Relaxed structures: Pm-3m LaZn(110) on P63/mmc La(0001)

6 cells of LaZn(110) on 10 of La(0001), with [1-11] along [1-100]; the film is strained by +2.4% and +0.4% in the plane and −1.2% along its normal. The learned potential PET-MAD placed the film on the substrate, for up to three pairs of terminations. DFT then relaxed up to 6 Å on each side of the interface, with the rest of the substrate held and the rest of the film rigid, and the same atoms of each slab alone.

The interface (70 La and 30 Zn atoms), relaxed in r2SCAN+rVV10:
100
Lattice="0 6.4957 0 -18.7514 0 0 0 0 35.84" pbc="T T F"
La -18.747 2.159 7.071
La -14.997 2.159 7.071
La -11.247 2.159 7.071
La -7.496 2.159 7.071
La -3.746 2.159 7.071
La -16.872 5.407 7.071
La -13.122 5.407 7.071
La -9.372 5.407 7.071
La -5.621 5.407 7.071
La -1.871 5.407 7.071
La -16.864 3.236 9.84
La -13.114 3.236 9.84
La -9.364 3.236 9.84
La -5.613 3.236 9.84
La -1.863 3.236 9.84
La -18.739 6.484 9.84
La -14.989 6.484 9.84
La -11.239 6.484 9.84
La -7.489 6.484 9.84
La -3.738 6.484 9.84
La -1.882 1.061 12.78
La -13.064 1.157 12.809
La -18.663 4.383 12.824
La -16.997 1.149 12.874
La -9.335 1.099 12.912
La -5.631 1.105 12.885
La -14.954 4.273 12.874
La -11.326 4.369 12.863
La -7.458 4.405 12.854
La -3.721 4.376 12.949
La -14.983 0.101 15.583
La -1.562 3.067 15.701
La -9.325 3.354 15.704
La -3.713 0.183 15.792
La -11.319 6.439 15.845
La -5.71 3.147 15.858
La -7.337 6.38 15.857
La -13.195 3.037 16.025
La -16.804 3.478 16.049
La -0.247 6.338 15.968
Zn -12.638 0.905 18.525
Zn -2.459 0.868 18.533
Zn -8.655 4.76 18.485
Zn -14.966 2.433 18.581
La -2.995 4.076 18.555
Zn -18.608 4.79 18.616
La -9.255 1.476 18.656
La -18.215 1.733 18.81
Zn -6.454 2.919 18.787
La -11.816 4.159 18.802
La -15.32 5.751 18.758
La -5.718 6.306 18.91
Zn -1.185 3.102 21.039
Zn -16.345 0.833 21.236
Zn -7.436 1.226 21.168
La -4.256 1.942 21.201
La -16.741 4.01 21.247
La -10.543 6.304 21.246
La -0.977 6.281 21.244
La -13.422 2.146 21.303
Zn -10.149 3.063 21.262
La -7.246 4.388 21.335
Zn -4.007 5.214 21.344
Zn -13.633 5.425 21.275
Zn -12.073 0.741 23.863
Zn -2.697 0.741 23.863
La -18.323 1.823 23.863
La -8.948 1.823 23.863
Zn -15.198 2.906 23.863
Zn -5.822 2.906 23.863
La -12.073 3.989 23.863
La -2.697 3.989 23.863
Zn -18.323 5.071 23.863
Zn -8.948 5.071 23.863
La -15.198 6.154 23.863
La -5.822 6.154 23.863
La -13.626 1.826 26.395
La -4.25 1.826 26.395
La -16.751 3.991 26.395
La -7.375 3.991 26.395
La -10.5 6.156 26.395
La -1.125 6.156 26.395
Zn -16.752 0.748 26.535
Zn -7.376 0.748 26.535
Zn -10.501 2.913 26.535
Zn -1.125 2.913 26.535
Zn -13.626 5.079 26.535
Zn -4.251 5.079 26.535
Zn -12.067 0.742 28.92
Zn -2.692 0.742 28.92
Zn -15.193 2.907 28.92
Zn -5.817 2.907 28.92
Zn -18.318 5.072 28.92
Zn -8.942 5.072 28.92
La -18.323 1.828 29.011
La -8.947 1.828 29.011
La -12.072 3.993 29.011
La -2.696 3.993 29.011
La -15.197 6.159 29.011
La -5.822 6.159 29.011

The strained slab of Pm-3m LaZn(110) alone (30 La and 30 Zn atoms), relaxed in r2SCAN+rVV10:
60
Lattice="0 6.4957 0 -18.7514 0 0 0 0 24" pbc="T T F"
La -8.841 1.92 6.821
La -18.191 1.95 6.845
La -11.94 4.113 6.847
La -2.589 4.083 6.821
La -15.091 6.247 6.823
La -5.691 6.281 6.847
Zn -2.546 0.833 6.987
Zn -11.987 0.87 6.979
Zn -15.047 2.998 6.987
Zn -5.739 3.038 6.98
Zn -18.237 5.201 6.98
Zn -8.795 5.164 6.983
Zn -16.627 0.835 9.293
Zn -7.299 0.857 9.294
Zn -10.375 2.992 9.296
Zn -1.044 3.021 9.293
Zn -13.545 5.179 9.294
Zn -4.121 5.161 9.294
La -4.165 1.911 9.446
La -16.663 4.08 9.448
La -10.414 6.238 9.446
La -13.511 1.939 9.47
La -7.256 4.112 9.472
La -1.008 6.276 9.47
Zn -11.958 0.845 12.006
Zn -2.582 0.845 12.006
La -18.209 1.928 12.006
La -8.833 1.928 12.006
Zn -15.083 3.01 12.006
Zn -5.708 3.01 12.006
La -11.958 4.093 12.006
La -2.582 4.093 12.006
Zn -18.209 5.176 12.006
Zn -8.833 5.176 12.006
La -15.083 6.258 12.006
La -5.708 6.258 12.006
La -13.511 1.93 14.538
La -4.135 1.93 14.538
La -16.636 4.095 14.538
La -7.261 4.095 14.538
La -10.386 6.261 14.538
La -1.01 6.261 14.538
Zn -16.637 0.853 14.678
Zn -7.261 0.853 14.678
Zn -10.386 3.018 14.678
Zn -1.011 3.018 14.678
Zn -13.512 5.183 14.678
Zn -4.136 5.183 14.678
Zn -11.953 0.846 17.063
Zn -2.577 0.846 17.063
Zn -15.078 3.011 17.063
Zn -5.702 3.011 17.063
Zn -18.203 5.177 17.063
Zn -8.828 5.177 17.063
La -18.208 1.932 17.154
La -8.832 1.932 17.154
La -11.958 4.098 17.154
La -2.582 4.098 17.154
La -15.083 6.263 17.154
La -5.707 6.263 17.154
